Relaxed crystal structures

CrGa4 (Pnnm), relaxed in r2SCAN:
{"group": "Pnnm", "cell": {"a": 5.767, "b": 7.192, "c": 4.256}, "sites": [["Cr", "2a", 0, 0, 0], ["Ga", "4g", 0.1735, 0.368, 0], ["Ga", "4g", 0.3033, 0.6955, 0]]}

MnGa4 (Pnnm), relaxed in r2SCAN:
{"group": "Pnnm", "cell": {"a": 6.079, "b": 7.073, "c": 4.233}, "sites": [["Mn", "2a", 0, 0, 0], ["Ga", "4g", 0.1555, 0.3659, 0], ["Ga", "4g", 0.2875, 0.6925, 0]]}

MnB4 (Im-3m), relaxed in r2SCAN:
{"group": "Im-3m", "cell": {"a": 4.44}, "sites": [["Mn", "2a", 0, 0, 0], ["B", "8c", 0.25, 0.25, 0.25]]}

CrB4 (Im-3m), relaxed in r2SCAN:
{"group": "Im-3m", "cell": {"a": 4.543}, "sites": [["Cr", "2a", 0, 0, 0], ["B", "8c", 0.25, 0.25, 0.25]]}

MnIn4 (Im-3m), relaxed in r2SCAN:
{"group": "Im-3m", "cell": {"a": 6.235}, "sites": [["Mn", "2a", 0, 0, 0], ["In", "8c", 0.25, 0.25, 0.25]]}

CrIn4 (Im-3m), relaxed in r2SCAN:
{"group": "Im-3m", "cell": {"a": 6.321}, "sites": [["Cr", "2a", 0, 0, 0], ["In", "8c", 0.25, 0.25, 0.25]]}
